Relaxed surfaces of GeMn8 (Cmcm)

Miller indices refer to the conventional cell with roughly a = 8.6 Å, b = 13.9 Å, c = 4.4 Å. A slab's termination, or an adsorbate's site, needn't be the most stable one. Unless it was free, the lattice is the bulk crystal's, which may come from another functional.

A (100) slab (4 Ge and 32 Mn atoms), relaxed in RPBE:
36
Lattice="4.304 0 0 0 13.6297 0 0 0 23.156" pbc="T T F"
Mn 3.228 0.915 7.075
Mn 1.076 12.715 7.075
Mn 1.076 1.257 8.393
Mn 3.228 12.372 8.393
Mn 3.228 2.992 8.542
Mn 1.076 10.637 8.542
Mn 1.076 3.737 9.637
Mn 3.228 9.892 9.637
Ge 3.228 5.312 9.731
Ge 1.076 8.318 9.731
Mn 3.228 0.809 9.799
Mn 1.076 12.821 9.799
Mn 1.076 1.528 10.851
Mn 1.076 6.034 10.916
Mn 3.228 7.596 10.916
Mn 3.228 12.102 10.851
Mn 3.228 3.018 11.031
Mn 1.076 10.611 11.031
Mn 1.076 3.796 12.125
Mn 3.228 9.834 12.125
Mn 3.228 0.781 12.24
Mn 1.076 12.849 12.24
Mn 3.228 5.287 12.305
Mn 1.076 8.343 12.305
Ge 1.076 1.503 13.425
Mn 1.076 6.006 13.357
Mn 3.228 7.624 13.357
Ge 3.228 12.127 13.425
Mn 3.228 3.077 13.519
Mn 1.076 10.552 13.519
Mn 1.076 3.822 14.614
Mn 3.228 9.808 14.614
Mn 3.228 5.558 14.763
Mn 1.076 8.072 14.763
Mn 1.076 5.9 16.081
Mn 3.228 7.73 16.081

A (100) slab with H added as an adsorbate (8 Ge, 1 H and 64 Mn atoms, net moment 0.5 μB), relaxed in RPBE with the first 48 atoms held:
73
Lattice="8.608 0 0 0 13.6297 0 0 0 23.156" pbc="T T F"
Mn 3.228 0.915 5.825
Mn 7.532 0.915 5.825
Mn 1.076 12.715 5.825
Mn 5.38 12.715 5.825
Mn 1.076 1.257 7.143
Mn 5.38 1.257 7.143
Mn 3.228 12.372 7.143
Mn 7.532 12.372 7.143
Mn 3.228 2.992 7.292
Mn 7.532 2.992 7.292
Mn 1.076 10.637 7.292
Mn 5.38 10.637 7.292
Mn 1.076 3.737 8.387
Mn 5.38 3.737 8.387
Mn 3.228 9.892 8.387
Mn 7.532 9.892 8.387
Mn 3.228 0.809 8.549
Mn 7.532 0.809 8.549
Ge 3.228 5.312 8.481
Ge 7.532 5.312 8.481
Ge 1.076 8.318 8.481
Ge 5.38 8.318 8.481
Mn 1.076 12.821 8.549
Mn 5.38 12.821 8.549
Mn 1.076 1.528 9.601
Mn 5.38 1.528 9.601
Mn 3.228 12.102 9.601
Mn 7.532 12.102 9.601
Mn 1.076 6.034 9.666
Mn 5.38 6.034 9.666
Mn 3.228 7.596 9.666
Mn 7.532 7.596 9.666
Mn 3.228 3.018 9.781
Mn 7.532 3.018 9.781
Mn 1.076 10.611 9.781
Mn 5.38 10.611 9.781
Mn 1.076 3.796 10.875
Mn 5.38 3.796 10.875
Mn 3.228 9.834 10.875
Mn 7.532 9.834 10.875
Mn 3.228 0.781 10.99
Mn 7.532 0.781 10.99
Mn 1.076 12.849 10.99
Mn 5.38 12.849 10.99
Mn 3.228 5.287 11.055
Mn 7.532 5.287 11.055
Mn 1.076 8.343 11.055
Mn 5.38 8.343 11.055
Mn 1.078 6.03 12.125
Mn 5.384 6.003 12.097
Mn 3.242 7.628 12.107
Mn 7.537 7.613 12.113
Ge 1.077 1.503 12.174
Ge 5.379 1.503 12.173
Ge 3.223 12.122 12.175
Ge 7.521 12.128 12.17
Mn 3.228 3.078 12.269
Mn 7.534 3.073 12.269
Mn 5.358 10.545 12.273
Mn 1.054 10.572 12.261
Mn 1.08 3.827 13.362
Mn 5.38 3.82 13.364
Mn 3.199 9.828 13.372
Mn 7.503 9.808 13.353
Mn 7.517 5.543 13.513
Mn 3.24 5.563 13.519
Mn 1.094 8.142 13.548
Mn 5.365 8.073 13.51
H 2.095 9.21 14.701
Mn 1.062 5.902 14.809
Mn 5.37 5.899 14.819
Mn 3.233 7.732 14.834
Mn 7.52 7.729 14.812

A (100) slab with H added as an adsorbate (8 Ge, 1 H and 64 Mn atoms, net moment 0.4 μB), relaxed in RPBE with the first 48 atoms held:
73
Lattice="8.608 0 0 0 13.6297 0 0 0 23.156" pbc="T T F"
Mn 3.228 0.915 5.825
Mn 7.532 0.915 5.825
Mn 1.076 12.715 5.825
Mn 5.38 12.715 5.825
Mn 1.076 1.257 7.143
Mn 5.38 1.257 7.143
Mn 3.228 12.372 7.143
Mn 7.532 12.372 7.143
Mn 3.228 2.992 7.292
Mn 7.532 2.992 7.292
Mn 1.076 10.637 7.292
Mn 5.38 10.637 7.292
Mn 1.076 3.737 8.387
Mn 5.38 3.737 8.387
Mn 3.228 9.892 8.387
Mn 7.532 9.892 8.387
Mn 3.228 0.809 8.549
Mn 7.532 0.809 8.549
Ge 3.228 5.312 8.481
Ge 7.532 5.312 8.481
Ge 1.076 8.318 8.481
Ge 5.38 8.318 8.481
Mn 1.076 12.821 8.549
Mn 5.38 12.821 8.549
Mn 1.076 1.528 9.601
Mn 5.38 1.528 9.601
Mn 3.228 12.102 9.601
Mn 7.532 12.102 9.601
Mn 1.076 6.034 9.666
Mn 5.38 6.034 9.666
Mn 3.228 7.596 9.666
Mn 7.532 7.596 9.666
Mn 3.228 3.018 9.781
Mn 7.532 3.018 9.781
Mn 1.076 10.611 9.781
Mn 5.38 10.611 9.781
Mn 1.076 3.796 10.875
Mn 5.38 3.796 10.875
Mn 3.228 9.834 10.875
Mn 7.532 9.834 10.875
Mn 3.228 0.781 10.99
Mn 7.532 0.781 10.99
Mn 1.076 12.849 10.99
Mn 5.38 12.849 10.99
Mn 3.228 5.287 11.055
Mn 7.532 5.287 11.055
Mn 1.076 8.343 11.055
Mn 5.38 8.343 11.055
Mn 1.085 6.001 12.123
Mn 5.378 6.009 12.086
Mn 3.219 7.629 12.123
Mn 7.534 7.621 12.086
Ge 1.079 1.512 12.175
Ge 5.385 1.506 12.173
Ge 3.225 12.118 12.175
Ge 7.527 12.124 12.173
Mn 3.235 3.083 12.282
Mn 7.547 3.086 12.271
Mn 1.069 10.547 12.282
Mn 5.365 10.544 12.271
Mn 1.081 3.848 13.388
Mn 5.41 3.82 13.361
Mn 3.223 9.782 13.388
Mn 7.502 9.81 13.361
Mn 3.283 5.541 13.492
Mn 7.55 5.592 13.528
Mn 5.362 8.038 13.528
Mn 1.021 8.088 13.492
Mn 1.134 5.975 14.85
Mn 3.17 7.655 14.85
Mn 5.411 5.874 14.856
Mn 7.501 7.755 14.856
H 2.152 6.815 16.059

A (100) slab with H added as an adsorbate (8 Ge, 1 H and 64 Mn atoms, net moment 0.8 μB), relaxed in RPBE with the first 48 atoms held:
73
Lattice="8.608 0 0 0 13.6297 0 0 0 23.156" pbc="T T F"
Mn 3.228 0.915 5.825
Mn 7.532 0.915 5.825
Mn 1.076 12.715 5.825
Mn 5.38 12.715 5.825
Mn 1.076 1.257 7.143
Mn 5.38 1.257 7.143
Mn 3.228 12.372 7.143
Mn 7.532 12.372 7.143
Mn 3.228 2.992 7.292
Mn 7.532 2.992 7.292
Mn 1.076 10.637 7.292
Mn 5.38 10.637 7.292
Mn 1.076 3.737 8.387
Mn 5.38 3.737 8.387
Mn 3.228 9.892 8.387
Mn 7.532 9.892 8.387
Mn 3.228 0.809 8.549
Mn 7.532 0.809 8.549
Ge 3.228 5.312 8.481
Ge 7.532 5.312 8.481
Ge 1.076 8.318 8.481
Ge 5.38 8.318 8.481
Mn 1.076 12.821 8.549
Mn 5.38 12.821 8.549
Mn 1.076 1.528 9.601
Mn 5.38 1.528 9.601
Mn 3.228 12.102 9.601
Mn 7.532 12.102 9.601
Mn 1.076 6.034 9.666
Mn 5.38 6.034 9.666
Mn 3.228 7.596 9.666
Mn 7.532 7.596 9.666
Mn 3.228 3.018 9.781
Mn 7.532 3.018 9.781
Mn 1.076 10.611 9.781
Mn 5.38 10.611 9.781
Mn 1.076 3.796 10.875
Mn 5.38 3.796 10.875
Mn 3.228 9.834 10.875
Mn 7.532 9.834 10.875
Mn 3.228 0.781 10.99
Mn 7.532 0.781 10.99
Mn 1.076 12.849 10.99
Mn 5.38 12.849 10.99
Mn 3.228 5.287 11.055
Mn 7.532 5.287 11.055
Mn 1.076 8.343 11.055
Mn 5.38 8.343 11.055
Mn 1.085 6 12.104
Mn 5.375 5.999 12.114
Mn 3.232 7.608 12.121
Mn 7.533 7.622 12.086
Ge 1.077 1.499 12.173
Ge 5.377 1.501 12.173
Ge 3.228 12.126 12.178
Ge 7.533 12.125 12.174
Mn 3.225 3.072 12.271
Mn 7.529 3.07 12.26
Mn 1.08 10.551 12.268
Mn 5.38 10.553 12.268
Mn 1.041 3.806 13.362
Mn 5.405 3.81 13.365
Mn 3.232 9.8 13.364
Mn 7.534 9.8 13.356
Mn 3.214 5.467 13.502
Mn 7.53 5.582 13.532
Mn 1.068 8.073 13.515
Mn 5.398 8.07 13.509
Mn 1.066 5.865 14.825
Mn 5.367 5.875 14.813
Mn 3.233 7.715 14.776
Mn 7.527 7.717 14.832
H 3.376 5.851 15.265

A (100) slab with N added as an adsorbate (8 Ge, 64 Mn and 1 N atoms, net moment 0.7 μB), relaxed in RPBE with the first 48 atoms held:
73
Lattice="8.608 0 0 0 13.6297 0 0 0 23.156" pbc="T T F"
Mn 3.228 0.915 5.825
Mn 7.532 0.915 5.825
Mn 1.076 12.715 5.825
Mn 5.38 12.715 5.825
Mn 1.076 1.257 7.143
Mn 5.38 1.257 7.143
Mn 3.228 12.372 7.143
Mn 7.532 12.372 7.143
Mn 3.228 2.992 7.292
Mn 7.532 2.992 7.292
Mn 1.076 10.637 7.292
Mn 5.38 10.637 7.292
Mn 1.076 3.737 8.387
Mn 5.38 3.737 8.387
Mn 3.228 9.892 8.387
Mn 7.532 9.892 8.387
Mn 3.228 0.809 8.549
Mn 7.532 0.809 8.549
Ge 3.228 5.312 8.481
Ge 7.532 5.312 8.481
Ge 1.076 8.318 8.481
Ge 5.38 8.318 8.481
Mn 1.076 12.821 8.549
Mn 5.38 12.821 8.549
Mn 1.076 1.528 9.601
Mn 5.38 1.528 9.601
Mn 3.228 12.102 9.601
Mn 7.532 12.102 9.601
Mn 1.076 6.034 9.666
Mn 5.38 6.034 9.666
Mn 3.228 7.596 9.666
Mn 7.532 7.596 9.666
Mn 3.228 3.018 9.781
Mn 7.532 3.018 9.781
Mn 1.076 10.611 9.781
Mn 5.38 10.611 9.781
Mn 1.076 3.796 10.875
Mn 5.38 3.796 10.875
Mn 3.228 9.834 10.875
Mn 7.532 9.834 10.875
Mn 3.228 0.781 10.99
Mn 7.532 0.781 10.99
Mn 1.076 12.849 10.99
Mn 5.38 12.849 10.99
Mn 3.228 5.287 11.055
Mn 7.532 5.287 11.055
Mn 1.076 8.343 11.055
Mn 5.38 8.343 11.055
Mn 3.227 7.585 12.15
Mn 7.534 7.63 12.1
Ge 1.074 1.501 12.175
Ge 5.382 1.501 12.175
Mn 1.077 5.99 12.176
Mn 5.38 5.991 12.176
Ge 3.228 12.131 12.17
Ge 7.532 12.123 12.175
Mn 3.228 3.071 12.297
Mn 7.532 3.07 12.267
Mn 1.07 10.548 12.267
Mn 5.386 10.548 12.266
Mn 3.228 9.824 13.35
Mn 1.024 3.812 13.391
Mn 5.432 3.811 13.392
Mn 7.532 9.792 13.375
Mn 3.228 5.373 13.507
Mn 1.061 8.082 13.542
Mn 5.395 8.082 13.542
Mn 7.532 5.601 13.626
Mn 3.228 7.78 14.791
Mn 1.265 5.875 14.916
Mn 5.193 5.876 14.917
Mn 7.532 7.691 14.895
N 3.229 5.947 15.309

A (100) slab with N added as an adsorbate (8 Ge, 64 Mn and 1 N atoms, net moment 0.8 μB), relaxed in RPBE with the first 48 atoms held:
73
Lattice="8.608 0 0 0 13.6297 0 0 0 23.156" pbc="T T F"
Mn 3.228 0.915 5.825
Mn 7.532 0.915 5.825
Mn 1.076 12.715 5.825
Mn 5.38 12.715 5.825
Mn 1.076 1.257 7.143
Mn 5.38 1.257 7.143
Mn 3.228 12.372 7.143
Mn 7.532 12.372 7.143
Mn 3.228 2.992 7.292
Mn 7.532 2.992 7.292
Mn 1.076 10.637 7.292
Mn 5.38 10.637 7.292
Mn 1.076 3.737 8.387
Mn 5.38 3.737 8.387
Mn 3.228 9.892 8.387
Mn 7.532 9.892 8.387
Mn 3.228 0.809 8.549
Mn 7.532 0.809 8.549
Ge 3.228 5.312 8.481
Ge 7.532 5.312 8.481
Ge 1.076 8.318 8.481
Ge 5.38 8.318 8.481
Mn 1.076 12.821 8.549
Mn 5.38 12.821 8.549
Mn 1.076 1.528 9.601
Mn 5.38 1.528 9.601
Mn 3.228 12.102 9.601
Mn 7.532 12.102 9.601
Mn 1.076 6.034 9.666
Mn 5.38 6.034 9.666
Mn 3.228 7.596 9.666
Mn 7.532 7.596 9.666
Mn 3.228 3.018 9.781
Mn 7.532 3.018 9.781
Mn 1.076 10.611 9.781
Mn 5.38 10.611 9.781
Mn 1.076 3.796 10.875
Mn 5.38 3.796 10.875
Mn 3.228 9.834 10.875
Mn 7.532 9.834 10.875
Mn 3.228 0.781 10.99
Mn 7.532 0.781 10.99
Mn 1.076 12.849 10.99
Mn 5.38 12.849 10.99
Mn 3.228 5.287 11.055
Mn 7.532 5.287 11.055
Mn 1.076 8.343 11.055
Mn 5.38 8.343 11.055
Mn 1.075 6.007 12.118
Mn 5.391 6.002 12.085
Mn 3.229 7.623 12.118
Mn 7.521 7.627 12.085
Ge 1.079 1.513 12.177
Ge 5.384 1.509 12.177
Ge 3.225 12.116 12.177
Ge 7.528 12.121 12.177
Mn 3.238 3.085 12.277
Mn 7.544 3.086 12.274
Mn 1.066 10.545 12.277
Mn 5.368 10.543 12.274
Mn 5.41 3.846 13.363
Mn 1.073 3.859 13.402
Mn 3.231 9.771 13.402
Mn 7.502 9.784 13.363
Mn 3.267 5.544 13.487
Mn 1.037 8.085 13.487
Mn 7.538 5.61 13.596
Mn 5.374 8.02 13.596
Mn 1.146 5.94 14.82
Mn 3.158 7.689 14.82
Mn 5.374 5.885 14.91
Mn 7.538 7.745 14.91
N 2.152 6.815 15.966

A (100) slab (8 Ge and 64 Mn atoms, net moment 0.2 μB), relaxed in RPBE with the first 48 atoms held:
72
Lattice="8.608 0 0 0 13.6297 0 0 0 23.156" pbc="T T F"
Mn 3.228 0.915 5.825
Mn 7.532 0.915 5.825
Mn 1.076 12.715 5.825
Mn 5.38 12.715 5.825
Mn 1.076 1.257 7.143
Mn 5.38 1.257 7.143
Mn 3.228 12.372 7.143
Mn 7.532 12.372 7.143
Mn 3.228 2.992 7.292
Mn 7.532 2.992 7.292
Mn 1.076 10.637 7.292
Mn 5.38 10.637 7.292
Mn 1.076 3.737 8.387
Mn 5.38 3.737 8.387
Mn 3.228 9.892 8.387
Mn 7.532 9.892 8.387
Mn 3.228 0.809 8.549
Mn 7.532 0.809 8.549
Ge 3.228 5.312 8.481
Ge 7.532 5.312 8.481
Ge 1.076 8.318 8.481
Ge 5.38 8.318 8.481
Mn 1.076 12.821 8.549
Mn 5.38 12.821 8.549
Mn 1.076 1.528 9.601
Mn 5.38 1.528 9.601
Mn 3.228 12.102 9.601
Mn 7.532 12.102 9.601
Mn 1.076 6.034 9.666
Mn 5.38 6.034 9.666
Mn 3.228 7.596 9.666
Mn 7.532 7.596 9.666
Mn 3.228 3.018 9.781
Mn 7.532 3.018 9.781
Mn 1.076 10.611 9.781
Mn 5.38 10.611 9.781
Mn 1.076 3.796 10.875
Mn 5.38 3.796 10.875
Mn 3.228 9.834 10.875
Mn 7.532 9.834 10.875
Mn 3.228 0.781 10.99
Mn 7.532 0.781 10.99
Mn 1.076 12.849 10.99
Mn 5.38 12.849 10.99
Mn 3.228 5.287 11.055
Mn 7.532 5.287 11.055
Mn 1.076 8.343 11.055
Mn 5.38 8.343 11.055
Mn 1.078 6.008 12.095
Mn 5.378 6.009 12.094
Mn 3.226 7.622 12.095
Mn 7.534 7.621 12.094
Ge 1.075 1.509 12.175
Ge 5.379 1.508 12.175
Ge 3.229 12.121 12.175
Ge 7.533 12.122 12.175
Mn 3.226 3.083 12.272
Mn 7.53 3.082 12.27
Mn 1.078 10.547 12.272
Mn 5.382 10.548 12.27
Mn 1.069 3.837 13.361
Mn 5.38 3.835 13.362
Mn 3.235 9.793 13.361
Mn 7.532 9.794 13.362
Mn 3.227 5.572 13.519
Mn 7.53 5.582 13.521
Mn 5.382 8.048 13.521
Mn 1.077 8.057 13.519
Mn 1.077 5.895 14.846
Mn 3.227 7.735 14.846
Mn 5.378 5.89 14.85
Mn 7.534 7.74 14.85
